Relaxed structures from a DFT study of a Ge vacancy near the interface of SiO2 on Si0.75Ge0.25(001) strained to Si

They can include metastable forms and reference structures, such as a clean host or a free molecule. Learned potentials proposed many of the starting structures, and made any amorphous part.

A periodic cell (Ge19H6O69Si113, charge -4), relaxed in r2SCAN:
207
Lattice="10.8886 0 0 0 10.8886 0 0.5327 0.1803 30.2467" pbc="T T T"
O 2.811 8.213 0.142
O 8.326 2.716 0.239
Si 1.662 7.119 0.638
Si 4.412 4.128 0.678
Si 3.927 9.333 0.667
Si 1.296 1.325 0.754
Si 7.25 1.585 0.806
Si 7.455 7.411 0.796
Si 9.142 9.127 0.79
Si 9.425 3.786 0.879
Si 2.822 5.424 1.864
Si 2.828 0.059 1.998
Si 8.324 5.54 1.993
Si 0.093 8.216 1.996
Si 5.575 8.223 1.97
Si 5.686 2.784 2.091
Si 8.286 10.862 2.131
Si 10.919 2.613 2.212
Si 1.523 4.062 3.334
Si 4.217 6.777 3.295
Si 4.227 1.407 3.366
Si 7.024 4.153 3.431
Si 9.71 6.805 3.413
Si 1.49 9.549 3.368
Si 6.861 9.549 3.447
Si 9.613 1.276 3.567
Si 2.895 2.774 4.748
Si 2.877 8.172 4.689
Si 8.293 8.175 4.747
Ge 5.523 0.035 4.834
Si 8.316 2.757 4.829
Ge 0.148 5.396 4.785
Ge 5.547 5.448 4.785
Ge 0.138 10.814 4.871
Ge 1.513 1.416 6.18
Ge 6.91 1.453 6.242
Si 4.192 4.1 6.216
Si 9.644 4.085 6.224
Ge 1.545 6.828 6.169
Ge 6.937 6.851 6.211
Si 4.157 9.507 6.178
Si 9.598 9.485 6.218
Si 11.012 2.748 7.597
Si 5.588 2.844 7.643
Si 8.254 5.391 7.596
Si 2.939 5.519 7.624
Si 5.474 8.148 7.601
Si 10.988 8.147 7.554
Si 2.85 10.899 7.561
Si 8.274 10.889 7.58
Si 4.188 1.429 8.896
Si 9.627 1.372 8.946
Si 1.559 4.082 8.909
Si 9.613 6.798 8.902
Si 1.487 9.503 8.893
Si 6.911 9.494 8.908
Si 6.812 4.278 9.096
Si 4.406 6.658 9.108
Si 2.906 8.143 10.222
Si 2.983 2.845 10.335
Si 8.257 2.793 10.26
Ge 10.999 5.399 10.261
Si 8.161 8.034 10.283
Ge 10.983 10.834 10.317
Ge 5.519 10.904 10.26
Ge 6.557 6.389 11.294
Si 4.503 4.321 11.47
Ge 1.57 1.401 11.624
Si 9.531 9.404 11.592
Ge 6.882 1.431 11.691
Si 9.635 4.064 11.697
Ge 1.538 6.781 11.653
Si 4.165 9.534 11.667
Si 5.606 8.121 12.845
Si 8.211 10.798 12.949
Si 11.047 2.712 13.008
Si 2.991 5.376 12.965
Si 8.228 5.474 12.957
Si 10.915 8.081 12.965
Si 5.474 2.842 13.072
Si 2.858 10.904 13.093
Si 9.608 1.271 14.204
Si 1.583 4.066 14.34
Si 4.259 6.898 14.29
Si 1.406 9.421 14.263
Si 6.832 9.467 14.338
Si 6.985 4.115 14.416
Si 9.594 6.752 14.408
Si 4.198 1.427 14.504
Si 10.883 10.728 15.541
Si 8.356 2.635 15.649
Ge 11.084 5.409 15.743
Si 2.796 8.144 15.655
Si 8.25 8.194 15.733
Ge 5.753 5.715 15.757
Ge 5.579 10.895 15.847
Si 3.024 2.964 15.89
O 1.052 0.817 16.339
Si 10.068 3.612 16.908
Si 4.204 4.598 17.021
Si 9.387 9.726 17.025
Si 7.295 1.139 17.099
Si 1.809 6.551 17.065
Si 3.953 9.598 17.053
Si 0.798 2.012 17.391
O 2.308 2.613 17.408
Ge 6.914 7.157 17.44
O 3.027 5.595 17.632
O 8.365 10.884 17.637
H 3.05 10.505 17.823
O 5.012 3.977 18.318
H 9.658 3.961 18.288
O 6.809 1.991 18.436
O 1.103 7.18 18.416
O 9.981 8.952 18.375
Si 5.337 8.543 18.559
O 11.208 1.282 18.776
Si 6.315 3.398 19.053
Si 10.622 7.656 19.104
O 7.542 4.465 19.163
O 9.579 6.406 19.19
Si 7.984 6.036 19.326
O 5.933 9.83 19.453
O 4.761 7.531 19.761
Si 10.898 1.259 20.335
O 5.829 3.111 20.572
O 11.031 8.133 20.616
O 9.307 1.191 20.713
O 7.734 6.34 20.946
Si 5.624 10.405 20.924
O 0.669 10.787 20.949
O 4.628 0.788 21.004
O 0.63 2.601 20.973
O 3.239 2.969 21.239
Si 4.709 2.349 21.426
Si 4.568 7.678 21.351
Si 10.907 9.432 21.553
O 7.011 10.907 21.579
O 1.582 4.97 21.651
O 3.043 7.274 21.732
Si 8.574 0.25 21.815
Si 1.774 3.349 21.811
O 4.918 9.209 21.782
O 9.325 9.704 21.825
O 5.519 6.694 22.215
Si 7.022 6.128 22.377
Si 2.328 6.085 22.553
O 6.989 4.568 22.855
O 5.203 2.541 22.967
O 0.756 9.166 22.965
O 8.741 0.937 23.267
O 1.552 2.846 23.332
O 3.464 5.258 23.359
O 7.726 6.969 23.584
O 1.328 6.708 23.657
Si 6.201 3.508 23.8
H 2.006 3.279 24.063
Si 0.66 8.091 24.158
O 10.02 7.783 24.503
O 7.209 2.563 24.64
Si 8.099 1.212 24.715
O 5.34 4.358 24.88
Si 3.928 5.13 24.892
Si 8.582 7.234 24.931
O 7.193 10.815 25.16
O 1.389 8.667 25.46
O 2.754 4.235 25.568
O 4.071 6.591 25.551
O 9.337 1.469 25.72
O 8.742 5.832 25.74
O 7.94 8.376 25.896
O 5.431 8.855 25.969
H 2.854 10.614 26.108
Si 6.881 9.577 26.176
O 0.769 2.712 26.396
Si 4.544 7.674 26.666
Si 2.14 9.457 26.66
Si 10.161 2.253 26.87
Si 2.043 3.589 26.877
O 9.354 3.628 27.19
Si 8.982 5.211 27.226
O 3.228 8.398 27.272
O 3.134 2.635 27.578
O 5.297 4.171 27.645
O 1.058 9.972 27.737
O 6.932 10.207 27.665
O 1.629 4.801 27.84
O 5.401 6.846 27.764
O 10.202 6.044 27.911
O 5.38 1.459 27.969
O 7.604 5.385 28.033
O 10.336 1.196 28.079
Si 4.587 2.837 28.271
Si 6.026 5.458 28.351
Si 6.155 0.252 28.76
Si 0.578 5.55 28.829
Si 11.037 10.797 28.811
O 9.945 9.79 29.441
O 1.382 6.756 29.525
O 5.096 10.207 29.54
H 7.722 7.338 29.6
O 7.223 0.968 29.715
O 4.45 3.14 29.843
O 10.883 4.466 29.85
O 5.783 5.37 29.941
O 1.053 0.418 30.025
H 2.362 2.502 30.064

A periodic cell (Ge19H6O69Si113, charge -3, net moment 1 μB), relaxed in r2SCAN:
207
Lattice="10.8886 0 0 0 10.8886 0 0.5327 0.1803 30.2467" pbc="T T T"
O 2.814 8.202 0.147
O 8.321 2.714 0.246
Si 1.661 7.106 0.623
Si 1.289 1.296 0.737
Si 4.411 4.126 0.663
Si 3.933 9.322 0.653
Si 7.246 1.574 0.789
Si 7.454 7.391 0.781
Si 9.147 9.115 0.777
Si 9.432 3.784 0.859
Si 2.814 5.418 1.867
Si 2.826 0.045 1.993
Si 8.321 5.533 1.99
Si 0.1 8.207 1.992
Si 5.58 8.213 1.967
Si 5.682 2.779 2.078
Si 8.286 10.859 2.121
Si 10.924 2.609 2.198
Si 1.495 4.073 3.34
Si 4.205 6.782 3.288
Si 4.212 1.412 3.351
Si 7.002 4.158 3.429
Si 9.701 6.811 3.405
Si 1.472 9.557 3.373
Si 6.847 9.564 3.441
Si 9.605 1.286 3.554
Si 2.873 2.768 4.737
Si 2.868 8.177 4.691
Si 8.292 8.191 4.74
Ge 5.506 0.041 4.828
Si 8.308 2.763 4.825
Ge 0.136 5.413 4.797
Ge 5.535 5.455 4.781
Ge 0.123 10.826 4.871
Ge 1.515 1.403 6.186
Ge 6.915 1.44 6.236
Si 4.183 4.081 6.191
Si 9.643 4.078 6.231
Ge 1.544 6.828 6.173
Ge 6.948 6.851 6.187
Si 4.16 9.503 6.175
Si 9.606 9.483 6.224
Si 11.017 2.745 7.598
Si 5.569 2.83 7.625
Si 8.238 5.398 7.596
Si 2.924 5.485 7.598
Si 10.993 8.145 7.566
Si 5.504 8.158 7.577
Si 2.851 10.883 7.567
Si 8.278 10.886 7.585
Si 4.183 1.42 8.898
Si 9.604 1.404 8.946
Si 1.558 4.072 8.919
Si 9.612 6.793 8.906
Si 1.497 9.491 8.912
Si 6.916 9.497 8.917
Si 4.421 6.64 9.026
Si 6.72 4.319 9.075
Si 2.937 8.117 10.237
Si 2.985 2.835 10.344
Si 8.207 2.839 10.277
Ge 11.003 5.399 10.265
Si 8.185 8.052 10.292
Ge 5.524 10.907 10.264
Ge 10.982 10.853 10.319
Ge 6.648 6.466 11.413
Si 4.516 4.301 11.476
Ge 1.573 1.399 11.633
Si 9.551 9.418 11.602
Ge 6.88 1.431 11.703
Si 9.636 4.071 11.703
Ge 1.553 6.768 11.661
Si 4.182 9.529 11.673
Si 5.615 8.142 12.89
Si 11.052 2.713 13.014
Si 3.009 5.365 12.971
Si 8.263 5.475 13.005
Si 10.936 8.085 12.967
Si 8.223 10.805 12.956
Si 5.48 2.839 13.088
Si 2.866 10.9 13.099
Si 9.615 1.276 14.212
Si 1.593 4.064 14.346
Si 4.267 6.888 14.306
Si 1.418 9.422 14.272
Si 6.987 4.116 14.436
Si 9.624 6.769 14.433
Si 6.855 9.484 14.362
Si 4.201 1.426 14.516
Si 10.894 10.733 15.548
Si 8.366 2.639 15.659
Si 2.806 8.143 15.66
Ge 11.101 5.408 15.754
Ge 5.763 5.717 15.777
Si 8.267 8.202 15.752
Si 3.029 2.963 15.902
Ge 5.586 10.902 15.859
O 1.065 0.835 16.323
Si 10.078 3.615 16.919
Si 4.21 4.596 17.035
Si 9.402 9.736 17.043
Si 7.302 1.145 17.11
Si 1.818 6.555 17.077
Si 3.96 9.6 17.057
Si 0.805 2.01 17.398
O 2.314 2.616 17.417
Ge 6.926 7.162 17.449
O 3.035 5.597 17.638
O 8.373 10.892 17.641
H 3.05 10.508 17.813
O 5.017 3.976 18.327
H 9.666 3.973 18.294
O 6.814 1.996 18.44
O 1.109 7.189 18.42
O 9.993 8.96 18.388
Si 5.344 8.548 18.565
O 11.206 1.26 18.765
Si 6.322 3.4 19.064
Si 10.631 7.662 19.117
O 7.549 4.468 19.159
O 9.586 6.411 19.19
Si 7.994 6.036 19.333
O 5.939 9.836 19.451
O 4.764 7.533 19.756
Si 10.903 1.255 20.331
O 5.839 3.112 20.581
O 11.039 8.134 20.627
O 9.313 1.192 20.71
O 0.64 2.606 20.942
O 7.737 6.34 20.947
Si 5.629 10.409 20.925
O 4.633 0.791 21.001
O 0.676 10.788 20.953
O 3.245 2.975 21.231
Si 4.568 7.68 21.349
Si 4.712 2.351 21.428
O 1.583 4.973 21.636
Si 10.912 9.436 21.563
O 7.016 10.909 21.577
O 3.042 7.277 21.723
Si 8.578 0.254 21.815
Si 1.775 3.352 21.794
O 4.922 9.21 21.777
O 9.33 9.708 21.828
O 5.518 6.692 22.208
Si 7.02 6.127 22.377
Si 2.326 6.086 22.542
O 6.988 4.568 22.854
O 5.201 2.541 22.971
O 0.757 9.171 22.977
O 8.742 0.946 23.266
O 1.542 2.845 23.312
O 3.462 5.258 23.349
O 1.328 6.706 23.649
O 7.72 6.971 23.583
Si 6.199 3.51 23.801
H 2.002 3.27 24.043
Si 0.658 8.084 24.159
O 10.019 7.771 24.505
O 7.205 2.566 24.645
Si 8.093 1.214 24.71
O 5.338 4.363 24.879
Si 3.922 5.13 24.881
Si 8.577 7.231 24.928
O 7.187 10.815 25.15
O 4.056 6.588 25.549
O 1.382 8.652 25.469
O 2.75 4.227 25.555
O 9.326 1.462 25.727
O 8.726 5.828 25.741
O 7.937 8.374 25.893
O 5.425 8.852 25.958
H 2.834 10.616 26.108
Si 6.875 9.574 26.16
O 0.759 2.709 26.394
Si 4.537 7.674 26.656
Si 2.133 9.451 26.658
Si 10.152 2.25 26.868
Si 2.035 3.587 26.861
O 9.348 3.625 27.198
Si 8.971 5.207 27.222
O 3.228 8.402 27.276
O 3.122 2.636 27.576
O 5.289 4.17 27.645
O 1.053 9.96 27.747
O 6.922 10.204 27.654
O 1.625 4.804 27.824
O 5.397 6.848 27.756
O 10.189 6.044 27.911
O 5.369 1.46 27.969
O 7.598 5.381 28.043
O 10.333 1.194 28.083
Si 4.574 2.838 28.263
Si 6.018 5.46 28.34
Si 6.149 0.249 28.742
Si 0.573 5.549 28.808
Si 11.02 10.785 28.804
O 9.92 9.776 29.431
O 1.374 6.754 29.518
O 5.095 10.205 29.535
H 7.711 7.354 29.584
O 7.22 0.959 29.704
O 4.433 3.141 29.839
O 10.889 4.463 29.839
O 5.765 5.379 29.935
O 1.012 0.383 30.05
H 2.354 2.452 30.027

A periodic cell (Ge19H6O69Si113, charge -2), relaxed in r2SCAN:
207
Lattice="10.8886 0 0 0 10.8886 0 0.5327 0.1803 30.2467" pbc="T T T"
O 2.79 8.22 0.16
O 8.279 2.747 0.252
Si 1.632 7.125 0.623
Si 4.374 4.134 0.674
Si 3.905 9.346 0.655
Si 1.252 1.33 0.751
Si 7.215 1.598 0.793
Si 7.418 7.433 0.807
Si 9.121 9.148 0.796
Si 9.393 3.813 0.862
Si 2.77 5.434 1.88
Si 2.799 0.075 1.992
Si 8.284 5.564 1.998
Si 0.073 8.227 1.996
Si 5.545 8.26 1.998
Si 5.651 2.798 2.093
Si 8.256 10.897 2.138
Si 10.871 2.635 2.214
Si 4.175 6.797 3.287
Si 4.176 1.436 3.363
Si 1.427 4.104 3.366
Si 6.965 4.187 3.438
Si 9.666 6.844 3.411
Si 1.442 9.587 3.365
Si 6.813 9.626 3.473
Si 9.557 1.326 3.585
Si 2.822 2.788 4.732
Si 2.839 8.198 4.668
Si 8.265 8.233 4.737
Ge 10.936 5.433 4.841
Ge 5.5 5.478 4.79
Ge 5.485 0.121 4.882
Si 8.261 2.811 4.86
Ge 0.091 10.852 4.865
Ge 1.497 6.868 6.144
Ge 1.462 1.433 6.186
Si 4.143 4.082 6.179
Ge 6.946 6.869 6.174
Si 4.122 9.53 6.151
Si 9.57 9.529 6.225
Ge 6.861 1.565 6.333
Si 9.518 4.138 6.324
Si 2.855 5.481 7.534
Si 5.509 8.198 7.522
Si 10.968 8.171 7.544
Si 2.811 10.888 7.537
Si 8.249 0.059 7.587
Si 10.95 2.772 7.594
Si 8.053 5.422 7.743
Si 5.505 2.989 7.765
Si 4.168 1.393 8.849
Si 1.522 4.073 8.895
Si 4.436 6.598 8.877
Si 9.614 6.786 8.861
Si 1.501 9.478 8.884
Si 6.909 9.52 8.896
Si 9.53 1.479 8.97
Si 6.252 4.673 9.548
Si 2.973 8.074 10.201
Si 8.279 8.125 10.23
Ge 5.527 10.917 10.249
Si 2.907 2.736 10.272
Si 8.094 2.944 10.324
Ge 10.986 5.393 10.252
Ge 10.977 10.873 10.275
Si 4.503 4.062 11.422
Ge 6.924 6.533 11.427
Ge 1.569 1.334 11.648
Ge 1.584 6.737 11.617
Si 9.622 9.429 11.609
Si 4.216 9.491 11.628
Ge 6.931 1.38 11.705
Si 9.671 4.024 11.702
Si 5.644 8.087 12.834
Si 3.087 5.349 12.883
Si 10.996 8.061 12.949
Si 11.089 2.678 13.016
Si 8.361 5.43 13.039
Si 8.276 10.771 12.962
Si 5.54 2.749 13.104
Si 2.905 10.842 13.081
Si 9.651 1.252 14.224
Si 1.685 4.016 14.288
Si 4.323 6.834 14.271
Si 1.458 9.391 14.272
Si 6.917 9.415 14.326
Si 7.014 4.095 14.43
Si 9.698 6.76 14.439
Si 4.225 1.365 14.513
Si 2.859 8.097 15.626
Si 10.934 10.704 15.552
Si 8.399 2.622 15.653
Ge 0.302 5.367 15.696
Ge 5.802 5.692 15.775
Si 8.31 8.16 15.756
Ge 5.64 10.842 15.817
Si 3.081 2.922 15.896
O 1.103 0.804 16.328
Si 10.131 3.602 16.877
Si 4.253 4.563 17.031
Si 4.012 9.555 17.02
Si 9.438 9.708 17.039
Si 7.336 1.117 17.094
Si 1.862 6.523 17.058
Si 0.835 1.986 17.397
O 2.342 2.602 17.398
Ge 6.965 7.128 17.457
O 3.071 5.561 17.62
O 8.409 10.869 17.622
H 3.082 10.477 17.733
H 9.739 4.029 18.236
O 5.066 3.962 18.32
O 6.825 1.96 18.412
O 1.131 7.162 18.38
O 10.021 8.93 18.377
Si 5.374 8.527 18.564
O 0.335 1.259 18.764
Si 6.363 3.368 19.061
O 7.604 4.422 19.141
Si 10.665 7.635 19.11
O 9.621 6.385 19.185
Si 8.034 5.992 19.34
O 5.953 9.827 19.43
O 4.773 7.52 19.74
Si 10.93 1.246 20.338
O 5.881 3.082 20.572
O 11.081 8.118 20.61
O 9.34 1.189 20.715
O 0.678 2.593 20.939
O 7.76 6.301 20.941
Si 5.644 10.402 20.911
O 0.699 10.77 20.94
O 4.647 0.783 20.981
O 3.279 2.986 21.2
Si 4.579 7.669 21.339
Si 4.734 2.341 21.418
O 7.035 10.904 21.549
Si 10.93 9.419 21.551
O 1.601 4.963 21.651
O 3.056 7.265 21.716
Si 8.597 0.237 21.807
Si 1.813 3.344 21.793
O 4.937 9.201 21.754
O 9.342 9.687 21.786
O 5.538 6.684 22.184
Si 7.034 6.114 22.377
Si 2.344 6.082 22.553
O 6.988 4.56 22.858
O 5.21 2.531 22.961
O 0.748 9.156 22.975
O 8.754 0.904 23.268
O 1.603 2.812 23.304
O 3.484 5.26 23.359
O 7.732 6.968 23.573
O 1.349 6.709 23.658
Si 6.203 3.497 23.803
H 2.036 3.25 24.044
Si 0.659 8.078 24.169
O 10.025 7.744 24.521
O 7.22 2.553 24.629
Si 8.1 1.199 24.707
O 5.338 4.337 24.889
Si 3.932 5.123 24.895
Si 8.572 7.226 24.934
O 7.182 10.813 25.156
O 1.374 8.668 25.473
O 2.746 4.235 25.566
O 4.075 6.58 25.563
O 9.33 1.458 25.725
O 8.688 5.824 25.754
O 7.931 8.377 25.89
O 5.418 8.856 25.973
H 2.824 10.626 26.141
Si 6.87 9.575 26.168
O 0.746 2.726 26.395
Si 4.532 7.676 26.669
Si 2.122 9.454 26.674
Si 10.142 2.256 26.868
Si 2.023 3.598 26.869
O 9.326 3.623 27.205
Si 8.947 5.206 27.233
O 3.215 8.396 27.282
O 3.103 2.643 27.59
O 5.271 4.182 27.664
O 6.915 10.211 27.662
O 1.611 4.811 27.839
O 5.39 6.86 27.781
O 1.039 9.952 27.769
O 10.17 6.047 27.91
O 5.356 1.47 27.978
O 10.328 1.204 28.087
O 7.585 5.383 28.077
Si 4.556 2.845 28.274
Si 6.002 5.469 28.362
Si 6.135 0.257 28.744
Si 0.553 5.561 28.81
Si 11.01 10.797 28.812
O 1.349 6.77 29.522
O 9.902 9.805 29.455
O 5.078 10.213 29.539
H 7.655 7.4 29.614
O 7.197 0.966 29.721
O 4.412 3.142 29.854
O 10.864 4.487 29.855
O 5.734 5.389 29.958
O 1.003 0.407 30.056
H 2.309 2.51 30.059

A periodic cell (Ge19H6O69Si113, charge -1, net moment 1 μB), relaxed in r2SCAN:
207
Lattice="10.8886 0 0 0 10.8886 0 0.5327 0.1803 30.2467" pbc="T T T"
O 8.33 2.716 0.249
O 2.817 8.204 0.151
Si 4.41 4.125 0.644
Si 1.66 7.108 0.603
Si 3.938 9.325 0.639
Si 1.286 1.289 0.719
Si 7.252 1.573 0.77
Si 9.443 3.787 0.845
Si 7.453 7.385 0.771
Si 9.143 9.109 0.753
Si 2.817 5.422 1.85
Si 2.828 0.046 1.978
Si 8.324 5.531 1.979
Si 0.096 8.208 1.971
Si 5.581 8.212 1.956
Si 5.686 2.779 2.059
Si 8.291 10.855 2.1
Si 0.047 2.614 2.185
Si 4.217 1.415 3.33
Si 1.506 4.078 3.323
Si 4.202 6.782 3.271
Si 1.468 9.559 3.349
Si 7.002 4.156 3.409
Si 9.704 6.813 3.388
Si 6.852 9.563 3.422
Si 9.612 1.281 3.526
Si 2.877 2.767 4.72
Si 2.86 8.178 4.664
Si 8.298 8.195 4.722
Ge 5.51 0.045 4.801
Si 8.312 2.755 4.791
Ge 0.153 5.419 4.77
Ge 5.534 5.453 4.755
Ge 0.125 10.827 4.85
Si 4.143 9.521 6.134
Ge 1.52 1.402 6.163
Ge 6.93 1.427 6.206
Si 4.189 4.083 6.17
Si 9.677 4.055 6.176
Ge 1.538 6.841 6.158
Ge 6.945 6.847 6.154
Si 9.613 9.486 6.204
Si 8.314 5.416 7.509
Si 5.521 8.212 7.512
Si 11.02 2.728 7.58
Si 5.554 2.789 7.584
Si 2.886 5.457 7.565
Si 10.988 8.155 7.559
Si 2.841 10.884 7.552
Si 8.289 10.884 7.566
Si 4.186 1.395 8.89
Si 9.632 1.375 8.938
Si 1.521 4.078 8.914
Si 6.929 4.158 8.929
Si 4.259 6.815 8.924
Si 9.599 6.803 8.894
Si 1.475 9.516 8.908
Si 6.921 9.501 8.892
Si 2.944 2.803 10.301
Si 8.277 2.779 10.292
Ge 10.98 5.42 10.27
Si 8.031 7.927 10.258
Si 2.875 8.181 10.268
Ge 10.939 10.809 10.323
Ge 5.536 10.893 10.263
Ge 5.905 5.803 10.4
Ge 1.543 1.372 11.642
Si 4.37 4.216 11.622
Si 9.46 9.335 11.581
Ge 6.891 1.415 11.702
Si 9.553 4.17 11.712
Ge 1.517 6.79 11.674
Si 4.284 9.449 11.679
Si 11.013 2.747 13.034
Si 2.953 5.428 13.04
Si 5.759 8.024 12.966
Si 10.899 8.093 12.983
Si 8.219 10.783 12.958
Si 5.541 2.823 13.134
Si 8.159 5.603 13.106
Si 2.902 10.861 13.112
Si 9.607 1.267 14.21
Si 1.415 9.416 14.277
Si 1.574 4.057 14.377
Si 4.305 6.871 14.36
Si 6.889 9.481 14.409
Si 4.199 1.422 14.522
Si 6.981 4.148 14.503
Si 9.628 6.795 14.498
Si 10.903 10.744 15.564
Si 8.387 2.636 15.67
Si 2.81 8.149 15.671
Ge 11.103 5.401 15.793
Si 8.291 8.227 15.826
Si 3.035 2.966 15.93
Ge 5.762 5.719 15.875
Ge 5.59 10.911 15.872
O 1.072 0.881 16.288
Si 10.082 3.61 16.955
Si 7.309 1.163 17.132
Si 4.198 4.592 17.105
Si 1.815 6.569 17.109
Si 3.956 9.614 17.063
Si 9.427 9.766 17.101
Si 0.813 2.003 17.427
O 2.324 2.612 17.433
Ge 6.936 7.187 17.501
O 3.011 5.593 17.669
O 8.384 10.921 17.663
H 3.029 10.534 17.782
H 9.639 3.978 18.314
O 6.803 2.022 18.432
O 4.988 3.971 18.393
O 1.106 7.228 18.425
O 10.007 8.996 18.439
Si 5.332 8.573 18.594
O 11.216 1.211 18.759
Si 6.32 3.409 19.106
O 7.54 4.487 19.154
O 9.593 6.43 19.187
Si 10.638 7.684 19.161
Si 8.008 6.043 19.372
O 5.921 9.866 19.452
O 4.739 7.551 19.753
Si 10.931 1.242 20.341
O 5.878 3.095 20.619
O 9.342 1.191 20.716
O 11.05 8.135 20.665
O 0.685 2.608 20.89
Si 5.639 10.417 20.95
O 4.643 0.795 21.035
O 7.762 6.338 20.973
O 0.707 10.783 20.969
O 3.275 2.996 21.229
Si 4.564 7.679 21.359
Si 4.726 2.355 21.466
O 1.593 4.978 21.628
Si 10.937 9.443 21.605
O 7.042 10.905 21.563
O 3.039 7.284 21.731
Si 8.598 0.265 21.831
Si 1.795 3.358 21.781
O 4.945 9.203 21.784
O 9.356 9.723 21.86
O 5.519 6.671 22.179
Si 7.02 6.122 22.399
Si 2.329 6.085 22.549
O 6.998 4.564 22.869
O 5.206 2.547 23.005
O 0.784 9.173 23.012
O 8.737 0.978 23.269
O 1.541 2.832 23.286
O 3.471 5.259 23.348
O 7.692 6.982 23.602
O 1.332 6.697 23.658
Si 6.209 3.517 23.832
H 1.995 3.244 24.029
Si 0.658 8.069 24.18
O 10.011 7.757 24.483
Si 8.094 1.22 24.723
O 7.21 2.576 24.68
O 5.348 4.386 24.896
Si 3.923 5.136 24.884
Si 8.574 7.231 24.935
O 7.19 10.814 25.145
O 2.755 4.22 25.548
O 1.355 8.614 25.515
O 4.041 6.594 25.556
O 9.328 1.449 25.743
O 8.72 5.826 25.744
O 7.952 8.379 25.906
O 5.435 8.848 25.95
H 2.813 10.606 26.074
Si 6.881 9.573 26.153
O 0.759 2.707 26.388
Si 4.54 7.679 26.653
Si 2.134 9.447 26.662
Si 2.034 3.585 26.849
Si 10.156 2.249 26.87
O 9.353 3.623 27.209
Si 8.968 5.203 27.221
O 3.244 8.418 27.287
O 3.114 2.634 27.579
O 6.924 10.204 27.65
O 5.284 4.17 27.651
O 1.626 4.804 27.816
O 5.4 6.85 27.756
O 1.079 9.972 27.772
O 10.182 6.045 27.917
O 5.367 1.462 27.971
O 10.346 1.204 28.099
O 7.6 5.375 28.055
Si 4.567 2.837 28.257
Si 6.018 5.462 28.332
Si 6.153 0.251 28.727
Si 0.576 5.552 28.791
Si 11.019 10.785 28.804
O 9.912 9.767 29.416
O 1.378 6.757 29.508
O 5.105 10.209 29.539
H 7.7 7.334 29.582
O 7.223 0.959 29.698
O 4.423 3.136 29.841
O 10.907 4.475 29.847
O 5.762 5.383 29.934
H 2.345 2.424 29.987
O 0.972 0.363 30.094
